Relaxed structures: amorphous SiO2/HfO2 with an oxide layer of 75% Yb and 25% B

Each slab has the added oxide between SiO2 below and HfO2 above. Learned potentials melted, quenched and relaxed it. DFT then relaxed only its middle, for up to 12 steps.

A slab (B2Hf24O108Si24Yb6), relaxed in r2SCAN:
164
Lattice="10.5 0 0 0 10.5 0 0 0 29" pbc="T T F"
O 7.549 8.555 5.143
O 9.002 6.321 5.324
O 10.416 8.448 5.28
O 5.518 10.246 5.487
O 6.22 2.295 5.675
Si 8.935 7.883 5.684
O 3.552 1.296 5.784
O 8.865 1.651 5.868
O 2.024 6.709 5.937
O 2.268 9.375 5.896
O 0.997 1.225 6.013
O 8.237 4.099 6.134
O 0.493 4.634 6.083
Si 5.123 1.172 6.165
Si 1.264 8.144 6.183
Si 6.49 9.203 6.222
Si 2.34 0.419 6.419
Si 7.66 2.62 6.387
Si 9.44 5.14 6.353
Si 10.136 1.412 6.838
Si 1.809 5.321 6.803
O 3.163 4.462 7.105
O 5.609 8.139 7.077
O 8.773 8.165 7.293
O 7.305 10.165 7.27
O 9.89 0.076 7.716
O 0.75 8.021 7.733
O 5.156 1.197 7.803
O 9.471 5.821 7.83
O 10.246 2.674 7.866
O 2.434 0.303 8.028
O 7.465 2.416 7.991
Si 8.641 9.618 7.995
O 1.423 5.681 8.356
O 5.323 3.706 8.503
Si 4.047 4.688 8.497
O 4.529 6.225 8.509
Si 0.167 6.698 8.529
Si 5.025 7.752 8.553
Si 6.013 2.256 8.7
O 3.753 8.69 8.97
Si 2.878 10.011 9.434
Si 10.409 2.795 9.461
O 6.236 7.832 9.596
O 8.42 9.411 9.566
O 1.476 2.655 9.882
O 3.315 4.501 9.902
O 10.312 7.081 10.008
O 9.904 4.208 10.115
O 6.332 1.783 10.189
O 3.811 0.553 10.283
O 9.613 1.631 10.258
Si 7.294 8.652 10.464
O 1.737 9.605 10.589
Si 2.395 3.61 10.833
O 6.5 9.789 11.263
O 8.082 7.61 11.4
Si 6.53 0.885 11.524
Si 9.668 7.296 11.457
Si 10.316 4.456 11.688
Si 3.747 1.157 11.798
O 3.31 2.709 11.779
O 1.437 4.531 11.763
Si 9.484 1.611 11.883
O 10.401 8.562 12.116
O 7.946 1.249 12.217
Si 1.259 9.809 12.223
O 9.773 5.865 12.251
O 5.234 1.165 12.438
O 0.023 0.493 12.456
O 9.827 3.107 12.467
O 2.617 0.371 12.644
O 1.428 9.209 13.798
Yb 9.455 9.451 14.041
O 7.555 8.694 14.259
O 8.581 0.694 14.82
Yb 2.747 0.333 15.11
O 4.709 0.3 15.09
O 9.853 7.776 15.305
Yb 1.503 7.53 15.449
O 9.374 2.834 15.548
B 8.507 1.828 15.586
Yb 6.542 10.293 15.68
Hf 7.874 7.499 15.836
O 3.672 6.8 15.927
O 1.435 5.482 16.013
Yb 0.694 3.552 16.066
O 5.806 8 16.083
O 2.109 2.009 16.301
O 2.342 9.204 16.418
O 7.427 1.79 16.473
B 4.619 7.548 16.558
O 7.947 5.713 16.691
O 8.125 9.124 16.914
Yb 2.841 5.683 17.708
O 4.266 7.768 17.931
O 3.68 0.427 18.22
O 0.995 3.709 18.154
O 3.61 3.717 18.154
O 1.469 7.393 18.238
O 6.293 0.254 18.28
O 6.269 3.855 18.332
O 1.17 0.278 18.356
Hf 2.459 2.084 18.399
Hf 2.584 9.209 18.432
Hf 7.377 2.109 18.478
Hf 7.649 5.381 18.596
O 6.915 7.364 18.672
Hf 7.708 9.309 18.826
O 8.731 3.506 19.017
O 8.743 0.709 19.093
O 9.452 5.873 19.364
O 4.017 5.762 19.658
O 9.437 8.826 19.672
Hf 4.875 3.903 19.8
Hf 10.49 4.01 19.828
Hf 5.21 7.38 19.829
Hf 10.482 0.194 19.881
Hf 4.941 0.386 19.865
Hf 0.276 7.292 19.851
O 3.956 9.07 20.005
O 3.781 2.113 20.08
O 0.925 2.115 20.235
O 6.355 2.047 20.277
O 1.328 9.096 20.321
O 1.242 5.545 20.374
O 6.439 5.523 20.359
O 6.43 9.2 20.4
O 5.239 0.347 21.977
O 10.49 0.346 21.969
O 5.234 3.85 21.979
O 10.486 3.854 21.97
O 5.236 7.347 21.979
O 10.487 7.346 21.969
O 2.517 0.343 22.168
O 7.764 0.345 22.17
O 2.514 3.842 22.171
O 7.761 3.846 22.174
O 2.514 7.342 22.173
O 7.763 7.345 22.175
Hf 1.404 2.091 22.453
Hf 6.651 2.094 22.463
Hf 1.401 5.592 22.456
Hf 6.649 5.596 22.464
Hf 1.404 9.091 22.454
Hf 6.652 9.095 22.462
Hf 3.986 0.341 23.561
Hf 9.24 0.343 23.555
Hf 3.985 3.841 23.563
Hf 9.239 3.845 23.557
Hf 3.986 7.341 23.563
Hf 9.24 7.343 23.558
O 0.034 2.097 23.923
O 5.282 2.095 23.934
O 0.033 5.597 23.93
O 5.28 5.596 23.938
O 0.034 9.094 23.925
O 5.282 9.094 23.934
O 2.84 2.09 23.985
O 8.095 2.094 23.984
O 2.839 5.59 23.986
O 8.092 5.595 23.988
O 2.84 9.093 23.985
O 8.094 9.096 23.985

A slab (B2Hf24O108Si24Yb6), relaxed in r2SCAN:
164
Lattice="10.5 0 0 0 10.5 0 0 0 29" pbc="T T F"
O 5.884 4.93 5.42
O 6.747 2.186 5.506
O 7.482 9.965 5.572
O 4.007 6.961 5.705
O 6.456 7.503 5.718
O 4.28 2.982 5.869
O 2.08 8.963 5.912
O 2.395 1.121 5.988
O 1.597 6.34 6.042
Si 5.82 3.424 6.076
O 1.711 3.65 6.072
Si 5.43 6.338 6.147
Si 7.099 0.85 6.372
Si 2.645 7.499 6.394
O 8.898 7.745 6.431
Si 7.484 8.54 6.384
Si 2.865 2.581 6.509
O 9.919 5.189 6.491
Si 1.023 4.974 6.683
Si 1.762 10.338 6.743
O 0.201 0.15 7.072
O 5.765 0.5 7.272
Si 9.241 6.435 7.321
O 8.332 1.097 7.392
O 6.34 3.605 7.617
O 5.428 6.012 7.763
O 7.07 8.876 7.932
O 7.943 5.783 8.012
O 2.886 7.628 7.998
O 3.097 2.569 8.108
Si 9.657 0.679 8.203
O 2.472 10.2 8.186
O 1.308 4.886 8.285
Si 6.574 5.019 8.399
O 10.321 6.966 8.442
Si 6.027 9.979 8.523
Si 3.154 8.936 8.92
O 10.076 2.051 8.997
O 4.735 9.194 9.05
Si 0.479 5.715 9.437
O 9.469 10.288 9.591
O 6.509 0.479 9.68
Si 3.194 2.637 9.711
O 6.578 4.799 9.961
O 3.853 4.075 10.114
O 10.278 4.403 10.223
O 4.15 1.481 10.343
Si 0.138 2.774 10.291
O 1.738 2.573 10.38
O 2.509 8.786 10.378
O 1.152 6.538 10.653
Si 5.648 1.146 10.893
O 3.694 6.56 11.047
Si 9.455 0.209 11.222
Si 2.35 7.456 11.258
O 9.953 1.815 11.44
O 6.314 2.553 11.367
Si 6.546 4.133 11.427
Si 3.825 5.001 11.432
O 7.925 0.271 11.806
O 5.644 10.473 12.041
O 5.281 4.907 12.18
O 10.155 9.628 12.168
B 6.919 9.905 12.173
O 7.727 4.75 12.292
O 2.676 4.535 12.424
O 7.172 8.645 12.617
O 2.26 7.847 12.818
Yb 6.63 6.633 13.335
O 2.055 2.175 13.599
Si 2.168 3.738 13.749
Yb 9.195 8.656 13.84
Yb 8.892 4.169 13.972
O 0.621 4.379 14.003
O 8.709 6.476 14.111
O 4.534 7.158 14.201
Si 3.07 7.858 14.239
O 7.852 2.476 14.547
Yb 1.445 0.703 14.974
O 0.269 9.338 15.028
O 3.002 9.335 14.974
O 2.954 4.355 15.055
O 6.584 5.415 15.055
O 8.008 10.367 15.128
O 2.12 6.894 15.23
O 7.36 8.191 15.271
O 10.096 1.55 15.55
Si 8.486 1.419 15.56
B 7.02 9.478 15.592
Hf 0.883 5.237 15.805
Yb 4.736 5.737 15.947
O 3.233 1.399 16.1
O 9.431 4.463 16.109
O 10.287 6.871 16.227
Hf 8.041 6.399 16.298
O 5.905 9.897 16.253
Hf 1.194 8.371 16.465
Hf 4.027 10.096 16.927
O 7.96 1.658 17.133
O 6.08 6.876 17.174
O 3.191 8.129 17.169
O 1.6 10.374 17.249
O 1.793 4.245 17.306
Hf 3.412 2.734 17.54
O 4.711 4.204 17.629
O 7.381 4.785 17.578
Hf 8.812 3.449 17.913
O 8.386 7.769 17.895
O 4.654 1.262 18.149
O 0.912 7.81 18.405
O 4.795 9.181 18.701
O 10.409 2.458 18.777
O 9.844 5.061 18.753
Yb 6.604 0.91 18.876
Hf 6.356 7.907 18.907
Hf 0.947 0.652 19.039
Hf 6.055 4.864 19.08
Hf 3.088 7.817 19.117
Hf 1.056 4.338 19.18
O 4.781 6.519 19.338
Hf 9.701 8.04 19.317
O 9.978 9.934 19.274
O 2.388 2.575 19.364
O 7.327 2.914 19.446
O 2.195 6.005 19.65
O 7.405 9.555 19.616
O 7.387 6.244 19.709
O 2.33 9.686 19.679
O 0.914 0.918 21.225
O 6.166 0.916 21.227
O 0.911 4.406 21.235
O 6.162 4.405 21.229
O 0.913 7.904 21.225
O 6.164 7.906 21.223
O 3.439 0.909 21.416
O 8.689 0.912 21.423
O 3.436 4.405 21.429
O 8.687 4.409 21.432
O 3.435 7.902 21.413
O 8.686 7.91 21.42
Hf 2.319 2.656 21.715
Hf 7.571 2.66 21.717
Hf 2.319 6.153 21.714
Hf 7.571 6.158 21.712
Hf 2.323 9.656 21.702
Hf 7.574 9.66 21.71
Hf 4.905 0.905 22.806
Hf 10.158 0.91 22.81
Hf 4.907 4.403 22.812
Hf 10.155 4.408 22.818
Hf 4.904 7.903 22.802
Hf 10.155 7.909 22.807
O 0.947 2.655 23.189
O 3.756 2.651 23.241
O 6.195 2.658 23.186
O 9.007 2.658 23.246
O 0.946 6.16 23.186
O 3.757 6.158 23.238
O 6.195 6.157 23.178
O 9.005 6.164 23.24
O 0.947 9.66 23.169
O 3.756 9.653 23.227
O 6.195 9.657 23.174
O 9.008 9.659 23.238

A slab (B2Hf24O108Si24Yb6), relaxed in r2SCAN:
164
Lattice="10.5 0 0 0 10.5 0 0 0 29" pbc="T T F"
O 0.84 8.941 5.228
O 9.098 7.178 5.471
O 5.346 7.885 5.547
O 3.725 9.862 5.491
O 8.989 4.465 5.733
O 6.382 10.398 5.682
O 1.665 0.791 5.795
O 8.192 1.866 5.888
O 4.191 5.452 5.924
O 6.791 5.821 5.948
Si 2.143 9.735 5.932
O 2.261 3.598 5.959
Si 9.937 8.491 6.007
Si 5.168 9.394 6.115
O 8.937 9.77 6.097
Si 8.383 5.905 6.217
Si 5.375 6.476 6.346
Si 7.77 0.373 6.396
Si 1.586 2.216 6.557
Si 9.028 3.075 6.585
O 0.037 2.566 6.763
Si 2.922 4.879 6.751
O 1.899 6.135 6.99
O 2.336 8.826 7.293
O 10.449 7.977 7.462
O 5.347 9.317 7.744
O 8.534 5.994 7.842
Si 1.474 7.513 7.77
O 2.355 1.893 7.944
O 5.153 6.781 7.943
O 7.542 0.557 7.991
O 8.458 3.424 8.083
O 3.437 4.273 8.182
Si 5.214 8.133 8.858
Si 2.932 2.97 8.997
Si 8.52 4.809 8.953
O 1.589 7.289 9.351
O 6.75 8.477 9.443
Si 7.139 10.242 9.372
O 10.033 4.844 9.622
O 3.975 2.226 9.899
O 1.707 3.437 9.927
O 4.056 8.421 9.894
O 5.766 0.302 10.008
O 6.429 2.775 10.207
O 7.634 4.938 10.282
O 8.364 10.121 10.381
Si 0.667 4.385 10.641
Si 5.296 1.712 10.664
Si 1.249 7.235 10.95
Yb 8.27 8.203 11.08
Si 7.381 3.562 11.244
O 1.427 5.634 11.339
O 10.248 7.684 11.255
O 8.669 2.522 11.387
O 0.732 1.192 11.508
Si 3.719 8.868 11.452
O 3.118 10.379 11.68
O 2.438 7.928 11.794
O 0.227 3.64 12.065
O 5.113 1.738 12.229
Si 10.03 2.101 12.156
O 5.121 8.534 12.16
Si 1.988 0.732 12.515
O 6.777 4.051 12.614
O 7.357 8.107 12.952
B 6.024 8.506 13.277
O 2.465 2.056 13.393
Yb 5.056 3.333 13.549
Yb 1.558 4.602 13.585
O 1.275 10.243 13.601
O 9.847 1.56 13.665
O 3.592 4.825 13.685
O 0.424 6.454 13.943
Si 10.469 0.235 14.515
Yb 9.012 7.5 14.545
O 5.586 8.825 14.468
O 9.437 9.56 14.656
O 7.987 5.774 14.975
B 1.037 6.949 15.098
O 2.389 7.115 15.162
O 3.696 0.306 15.556
Hf 2.58 1.801 15.59
O 4.36 3.103 15.631
O 1.656 3.864 15.597
Yb 3.862 8.724 15.756
O 0.692 0.806 15.883
Yb 3.556 5.391 15.892
O 0.172 7.171 16.131
O 6.786 3.698 16.17
Si 8.034 4.803 16.238
O 4.984 6.889 16.244
O 9.449 4.087 16.496
Si 5.393 3.344 16.928
Hf 0.739 3.872 17.526
O 7.593 5.806 17.528
O 7.665 1.302 17.596
O 2.316 2.005 17.59
O 4.749 4.672 17.608
O 2.219 5.581 17.634
O 2.203 8.91 17.668
O 4.851 9.072 17.657
O 5.152 2.035 17.835
O 7.304 8.913 17.789
Hf 6.023 7.295 17.883
O 10.19 9.085 17.865
Hf 6.107 0.175 18.13
Hf 0.71 0.317 18.14
Hf 0.744 7.289 18.177
O 10.333 2.235 18.299
O 10.36 5.339 18.527
Hf 8.561 1.883 19.216
O 4.505 7.08 19.199
Hf 3.448 5.247 19.338
Hf 3.42 8.943 19.26
Hf 8.688 9.03 19.286
Hf 3.506 2.044 19.359
Hf 8.557 5.615 19.355
O 4.526 0.232 19.485
O 9.766 0.236 19.593
O 1.963 3.72 19.594
O 7.802 3.738 19.613
O 9.74 7.353 19.575
O 2.001 0.206 19.683
O 7.197 7.152 19.728
O 7.213 0.187 19.801
O 2.022 7.28 19.764
O 4.489 3.655 19.871
O 3.136 1.957 21.401
O 8.385 1.968 21.393
O 3.138 5.463 21.4
O 8.388 5.454 21.393
O 3.135 8.96 21.401
O 8.383 8.956 21.392
O 0.611 1.962 21.587
O 5.859 1.962 21.587
O 0.614 5.462 21.592
O 5.862 5.46 21.585
O 0.608 8.961 21.587
O 5.857 8.962 21.588
Hf 1.728 0.211 21.883
Hf 6.974 0.211 21.876
Hf 1.731 3.711 21.883
Hf 6.982 3.711 21.878
Hf 1.73 7.212 21.885
Hf 6.977 7.211 21.875
Hf 4.396 1.959 22.983
Hf 9.643 1.96 22.977
Hf 4.399 5.459 22.981
Hf 9.643 5.458 22.979
Hf 4.393 8.959 22.984
Hf 9.641 8.959 22.976
O 8.351 0.212 23.341
O 8.353 7.208 23.345
O 0.291 0.21 23.405
O 3.102 0.209 23.355
O 5.544 0.211 23.408
O 0.296 3.709 23.407
O 3.107 3.712 23.353
O 5.549 3.71 23.406
O 8.354 3.713 23.354
O 0.293 7.212 23.408
O 3.105 7.212 23.357
O 5.547 7.209 23.404

A slab (B2Hf24O108Si24Yb6), relaxed in r2SCAN:
164
Lattice="10.5 0 0 0 10.5 0 0 0 29" pbc="T T F"
O 9.739 0.756 5.407
O 1.187 9.284 5.537
O 9.006 8.667 5.735
O 8.738 3.546 5.834
O 8.251 6.157 5.818
Si 10.173 9.781 5.993
O 3.973 8.956 6.136
O 2.245 6.961 6.194
O 6.047 0.08 6.252
Si 9.345 2.083 6.317
O 5.645 2.652 6.343
O 3.972 4.904 6.343
O 6.487 8.022 6.405
Si 2.411 8.58 6.408
Si 8.047 7.609 6.532
Si 8.325 4.835 6.755
Si 5.438 9.182 6.811
O 3.032 2.526 6.861
O 0.265 2.458 6.984
Si 4.377 3.445 6.975
Si 6.451 1.424 7.055
Si 2.793 5.747 7.122
O 8.058 1.578 7.178
Si 1.647 2.975 7.616
O 1.712 4.614 7.594
O 6.914 4.845 7.602
O 10.213 9.863 7.614
O 9.506 5.06 7.868
O 2.159 9.079 7.944
O 8.411 7.379 8.141
O 3.34 6.514 8.434
O 4.755 3.789 8.535
O 0.404 7.352 8.537
O 5.422 9.258 8.454
O 5.941 1.275 8.588
Si 0.667 8.96 8.558
Si 9.608 6.411 8.766
O 1.731 2.239 9.045
Si 6.05 4.673 8.983
Si 5.275 0.061 9.42
O 5.54 6.016 9.645
O 3.797 0.627 9.832
Si 4.002 6.455 9.894
O 6.989 3.817 9.973
O 0.474 9.501 10.108
Si 2.634 1.679 10.259
O 9.409 6.03 10.3
O 6.139 10.133 10.717
O 3.088 5.525 10.819
O 4.246 7.79 10.805
O 3.204 2.983 11.082
O 0.77 4.31 11.096
O 1.63 1.018 11.308
Si 7.301 3.349 11.491
Si 9.89 5.064 11.49
O 7.456 1.734 11.6
Si 2.325 4.328 11.584
Si 0.883 10.094 11.612
O 8.75 4.005 11.901
Si 6.519 0.484 12.056
Si 5.212 7.709 12.097
O 6.224 6.565 12.343
O 1.962 9.18 12.335
O 8.876 7.998 12.428
O 6.175 3.857 12.5
O 5.156 0.991 12.738
O 10.245 0.075 12.751
O 10.194 5.967 12.821
O 7.461 9.994 13.008
O 5.034 8.873 13.096
O 2.494 4.294 13.161
B 9.847 7.302 13.181
B 7.977 8.659 13.219
Yb 4.284 2.918 13.315
Yb 3.347 10.017 13.634
Yb 6.717 5.321 14.149
O 10.416 7.855 14.217
Si 10.337 0.562 14.326
O 3.173 1.505 14.429
O 7.576 8.147 14.403
O 0.155 2.139 14.595
O 5.412 3.685 14.909
Yb 0.235 4.45 14.913
O 3.204 8.256 14.964
O 1.179 10.354 15.015
O 5.255 6.416 15.122
O 8.649 5.054 15.199
O 9.069 0.156 15.368
Hf 7.111 9.859 15.388
O 5.947 0.924 15.812
Si 4.444 7.603 15.787
Yb 1.221 8.177 15.752
Hf 1.93 1.636 16.022
O 1.942 3.568 15.995
O 1.118 6.078 16.057
O 5.417 8.903 16.128
Hf 5.166 2.803 16.616
O 3.623 1.51 17.071
O 3.874 6.918 17.208
O 6.793 4.032 17.347
O 10.426 4.193 17.322
Yb 8.605 5.375 17.345
O 7.533 9.627 17.349
O 3.983 4.304 17.393
O 6.939 6.776 17.446
O 0.048 8.944 17.38
Hf 2.037 4.984 17.512
O 3.281 9.428 17.548
Hf 4.944 10.468 17.539
O 0.523 1.384 17.638
Hf 9.378 0.062 17.726
Hf 5.4 5.619 18.043
O 5.848 1.685 18.296
O 8.716 1.703 18.703
O 1.796 6.784 18.714
Hf 10.454 2.979 18.92
O 8.966 6.97 18.876
Hf 7.178 8.131 18.942
Hf 3.431 8.127 19.013
Hf 7.098 2.936 19.122
Hf 0.194 7.966 19.134
O 1.625 4.065 19.294
O 5.402 9.527 19.282
O 8.797 4.171 19.411
O 5.316 7.07 19.373
O 8.982 9.495 19.452
O 5.639 4.339 19.563
O 1.786 9.227 19.608
O 0.081 2.995 21.129
O 3.606 2.996 21.132
O 7.094 2.993 21.135
O 0.096 8.246 21.127
O 3.616 8.247 21.125
O 7.106 8.245 21.13
O 0.097 0.273 21.32
O 3.601 0.275 21.318
O 7.1 0.275 21.327
O 0.098 5.521 21.327
O 3.604 5.522 21.328
O 7.1 5.524 21.333
Hf 1.849 4.415 21.612
Hf 5.352 4.409 21.621
Hf 8.846 4.409 21.618
Hf 1.85 9.664 21.605
Hf 5.352 9.66 21.609
Hf 8.848 9.659 21.611
Hf 0.093 1.747 22.712
Hf 3.598 1.745 22.713
Hf 7.096 1.746 22.72
Hf 0.102 6.998 22.713
Hf 3.607 7 22.713
Hf 7.104 7 22.72
O 1.847 0.605 23.13
O 5.343 0.6 23.136
O 8.849 0.6 23.138
O 1.84 3.045 23.079
O 5.346 3.043 23.098
O 8.839 3.043 23.096
O 1.853 5.859 23.136
O 5.351 5.855 23.144
O 8.855 5.853 23.142
O 1.857 8.298 23.076
O 5.357 8.297 23.088
O 8.853 8.296 23.09

A slab (B2Hf24O108Si24Yb6), relaxed in r2SCAN:
164
Lattice="10.5 0 0 0 10.5 0 0 0 29" pbc="T T F"
O 0.157 7.94 5.426
O 8.508 2.124 5.458
O 2.84 7.321 5.508
O 8 7.351 5.469
O 0.565 1.267 5.613
O 2.162 9.77 5.622
O 5.884 2.443 5.698
O 5.411 6.386 5.673
O 3.276 1.653 5.829
O 7.429 4.682 5.826
O 9.048 9.944 5.824
Si 1.643 8.293 6.005
Si 9.534 1 6.091
Si 7.337 3.072 6.132
Si 6.974 6.236 6.145
Si 9.2 8.319 6.075
Si 1.981 0.748 6.238
Si 3.934 6.487 6.367
Si 4.66 1.943 6.647
O 3.195 5.057 6.593
O 4.979 0.571 7.463
O 1.437 8.235 7.602
O 9.583 1.3 7.695
O 7.467 2.858 7.74
O 4.41 3.12 7.737
O 7.012 6.582 7.746
O 9.196 7.953 7.678
O 4.149 7.168 7.809
O 1.915 0.639 7.883
Si 3.121 4.091 7.88
O 1.792 3.168 8.012
O 7.395 0.229 8.31
Si 8.22 1.629 8.498
Si 5.835 0.018 8.716
Si 8.152 7.243 8.706
Si 1.863 1.843 8.975
O 5.363 9.028 9.068
O 3.227 4.93 9.234
Si 1.432 8.095 9.215
Si 4.391 7.748 9.268
O 8.854 5.995 9.491
O 0.895 6.571 9.523
O 2.948 8.241 9.804
O 7.675 8.198 9.933
O 5.783 0.966 10.024
O 0.58 1.693 10.013
O 3.122 1.857 9.966
O 8.604 2.178 9.965
O 0.516 9.154 9.989
O 4.999 6.543 10.204
Si 10.218 5.828 10.319
O 0.002 4.197 10.452
Si 4.035 5.253 10.609
Si 9.954 2.706 10.706
O 4.647 3.788 11.071
Si 3.652 2.491 11.405
Yb 10.418 10.469 11.406
Si 7.443 8.531 11.519
Si 5.92 0.703 11.628
O 3.034 5.753 11.732
O 6.224 9.584 11.763
O 10.257 6.205 11.893
O 8.874 9.121 12.083
O 4.486 1.289 12.156
O 9.816 2.24 12.237
O 2.376 2.954 12.248
O 7.045 7.178 12.348
O 7.099 1.451 12.379
Yb 1.528 4.828 12.649
O 1.045 9.757 12.972
Yb 10.327 7.826 13.324
Yb 8.107 2.414 13.84
Si 7.218 6.574 13.843
O 1.567 6.754 13.822
O 7.361 4.926 13.883
O 8.49 7.41 14.473
Si 1.414 9.989 14.577
O 2.057 4.51 14.847
O 5.929 6.694 14.885
O 2.849 9.264 14.876
O 1.409 1.007 15.108
O 9.624 3.485 15.086
O 0.07 9.182 15.145
O 6.228 2.658 15.176
Si 1.934 6.115 15.253
O 6.323 9.524 15.315
O 8.185 0.832 15.477
Hf 6.233 4.612 15.621
Hf 4.563 8.623 15.623
Yb 1.099 2.883 15.834
Yb 8.537 9.143 15.807
O 3.351 6.676 15.899
O 0.557 6.3 16.123
Hf 6.364 0.899 16.31
B 9.108 3.76 16.323
O 4.443 0.085 16.615
O 7.926 4.409 16.574
O 5.231 4.982 17.324
O 9.827 3.32 17.411
O 5.081 8.002 17.483
O 2.382 2.804 17.565
O 9.311 8.085 17.592
O 5.516 2.197 17.801
O 2.122 7.941 17.845
O 2.071 5.434 17.966
Hf 3.832 6.381 17.991
Hf 0.432 6.767 18.025
Hf 3.691 1.338 18.06
O 7.146 10.021 18.073
O 1.674 0.492 18.678
O 9.834 0.392 18.925
B 0.468 1.102 19.051
Hf 5.668 9.003 19.126
Hf 5.72 3.82 19.175
O 7.311 5.02 19.184
Hf 8.907 9.147 19.202
Hf 2.161 3.939 19.257
Hf 8.894 3.918 19.258
O 0.004 5.199 19.295
O 4.046 10.251 19.282
Hf 2.292 9.132 19.354
O 3.964 4.975 19.491
O 0.482 2.371 19.664
O 3.888 7.739 19.729
O 0.33 8.161 19.708
O 3.753 2.509 19.751
O 7.388 2.575 19.763
O 7.303 8.024 19.781
O 2.094 3.76 21.375
O 5.591 3.766 21.373
O 9.093 3.76 21.37
O 2.095 9.008 21.374
O 5.592 9.015 21.371
O 9.089 9.011 21.372
O 2.092 1.231 21.567
O 5.591 1.238 21.565
O 9.093 1.234 21.567
O 2.092 6.481 21.568
O 5.592 6.488 21.572
O 9.092 6.483 21.562
Hf 0.343 2.348 21.857
Hf 3.841 2.351 21.856
Hf 7.343 2.352 21.854
Hf 0.343 7.597 21.854
Hf 3.841 7.6 21.858
Hf 7.343 7.602 21.855
Hf 2.091 5.011 22.96
Hf 5.591 5.015 22.959
Hf 9.091 5.014 22.954
Hf 2.091 10.261 22.959
Hf 5.591 10.265 22.955
Hf 9.091 10.263 22.956
O 0.342 3.718 23.328
O 3.843 3.719 23.331
O 7.342 3.72 23.328
O 0.34 8.967 23.325
O 3.843 8.969 23.332
O 7.342 8.97 23.329
O 0.342 0.909 23.386
O 3.841 0.911 23.383
O 7.341 0.912 23.38
O 0.339 6.16 23.383
O 3.84 6.161 23.387
O 7.345 6.162 23.381

A slab (B2Hf24O108Si24Yb6), relaxed in r2SCAN:
164
Lattice="10.5 0 0 0 10.5 0 0 0 29" pbc="T T F"
O 2.934 7.616 5.186
O 2.021 5.082 5.339
O 2.283 10.496 5.554
O 10.009 3.853 5.705
O 4.697 5.555 5.744
Si 3.159 6.142 5.87
O 1.854 2.555 5.959
O 7.084 4.106 5.96
Si 1.091 3.98 6.138
Si 2.674 8.983 6.068
O 6.705 0.15 6.318
Si 2.622 1.268 6.538
O 4.266 1.364 6.525
O 9.384 10.019 6.514
Si 8.585 3.684 6.551
Si 6.032 5.204 6.634
O 4.204 9.258 6.645
Si 5.177 0.056 6.924
O 8.49 2.088 6.895
O 6.965 6.523 6.887
O 1.292 8.655 6.899
Si 8.154 0.487 7.045
O 9.471 7.399 7.118
Si 10.236 8.835 7.31
O 2.877 6.383 7.457
O 1.141 4.42 7.704
O 8.774 4.814 7.731
Si 8.352 6.4 7.75
O 2.164 1.002 8.097
O 5.543 4.683 8.107
Si 2.068 5.465 8.52
O 5.476 10.496 8.487
O 8.065 0.122 8.624
O 10.206 9.215 8.891
O 7.614 6.29 9.245
O 3.996 2.535 9.41
Si 6.097 5.579 9.389
Si 2.81 1.445 9.536
O 3.144 4.844 9.534
O 1.148 6.286 9.706
O 5.158 6.867 9.686
Si 9.082 10.055 9.699
Si 5.182 10.46 10.074
O 3.574 0.21 10.255
O 1.558 2.02 10.391
Si 4.13 3.86 10.364
O 9.674 0.83 10.46
O 5.672 4.468 10.506
O 8.29 9.024 10.626
O 6.262 1.036 10.675
O 5.413 9.106 10.916
O 9.566 6.792 11.227
Si 5.353 7.51 11.167
Si 0.472 1.264 11.308
Si 0.67 6.554 11.257
Si 8.327 7.742 11.598
O 6.867 7.063 11.684
O 1.193 10.389 11.753
O 3.67 3.575 11.858
O 1.357 7.832 12.071
Si 6.569 1.392 12.216
O 4.302 6.974 12.243
O 0.86 5.314 12.336
O 7.405 2.762 12.479
O 10.455 2.081 12.578
Si 1.675 9.266 12.757
O 7.765 0.383 12.915
O 5.237 1.145 13.011
O 8.588 8.371 13.085
O 3.143 9.443 13.38
Hf 8.861 2.369 13.732
Yb 3.851 4.271 13.746
Si 7.638 9.485 13.761
Si 0.573 5.081 13.93
O 6.121 8.989 14.101
Yb 4.18 7.758 14.205
O 0.739 9.631 14.176
O 9.822 4.05 14.422
Yb 4.142 0.653 14.619
O 1.861 4.322 14.579
B 0.829 0.48 14.681
O 5.107 5.741 14.691
O 0.087 6.414 14.705
O 1.99 1.115 14.923
O 4.683 2.854 14.979
O 10.156 1.081 15.084
B 6.364 5.631 15.188
O 7.75 1.869 15.335
O 8.152 9.69 15.287
O 7.077 4.468 15.432
O 7.093 6.768 15.491
O 2.621 7.392 15.696
Yb 0.689 8.171 15.864
Yb 8.979 5.61 16.144
O 4.621 8.905 16.068
Yb 1 2.938 16.217
Hf 6.183 2.759 16.349
Hf 6.536 8.554 16.259
O 5.087 0.966 16.551
O 9.3 7.592 16.633
Hf 8.729 0.567 16.788
O 2.738 2.578 17.301
O 0.195 4.764 17.315
O 2.289 9.387 17.421
O 10.052 2.01 17.516
Hf 3.599 7.711 17.542
O 5.631 4.311 17.708
O 7.551 9.554 17.67
O 7.495 1.915 17.766
O 3.083 5.796 17.771
O 5.602 7.23 17.794
O 10.173 9.664 17.801
Hf 3.716 0.705 18.013
O 8.155 6.019 18.242
Hf 3.667 4.03 18.376
Hf 8.812 8.108 18.497
O 4.698 9.721 18.87
Hf 6.394 5.795 19.029
O 4.575 2.155 19.054
Hf 8.916 2.48 19.103
O 0.141 7.399 19.1
Hf 0.577 5.374 19.202
Hf 1.217 9.241 19.15
O 2.232 0.508 19.516
O 2.742 7.83 19.541
O 2.114 4.177 19.631
O 8.954 0.689 19.774
O 7.259 3.517 19.876
O 9.733 4.165 19.928
O 7.267 7.996 19.861
O 4.657 4.637 20.294
Hf 5.6 9.228 20.586
Hf 5.571 2.681 20.736
O 6.302 0.874 20.899
O 7.006 5.839 21.005
O 4.992 7.409 21.204
O 1.465 9.218 21.203
O 1.1 2.573 21.328
O 1.319 5.833 21.343
O 9.476 9.193 21.327
Hf 2.676 0.581 21.465
Hf 8.282 0.438 21.617
O 3.724 2.4 21.618
Hf 2.619 4.194 21.642
Hf 8.315 4.261 21.583
O 9.361 6.051 21.581
Hf 2.907 7.618 21.652
O 8.971 2.357 21.822
O 3.903 9.542 21.89
Hf 7.978 7.561 21.988
O 6.975 9.354 21.986
O 6.406 3.774 22.362
Hf 5.533 5.638 22.441
O 3.537 5.784 22.703
Hf 0.283 9.291 22.916
Hf 0.107 2.406 23.022
Hf 0.222 5.944 23.042
O 1.495 0.623 23.128
O 9.491 0.441 23.31
O 1.576 7.669 23.282
O 1.488 4.048 23.351
O 9.512 4.232 23.363
O 6.808 6.764 23.393
O 9.549 7.701 23.466
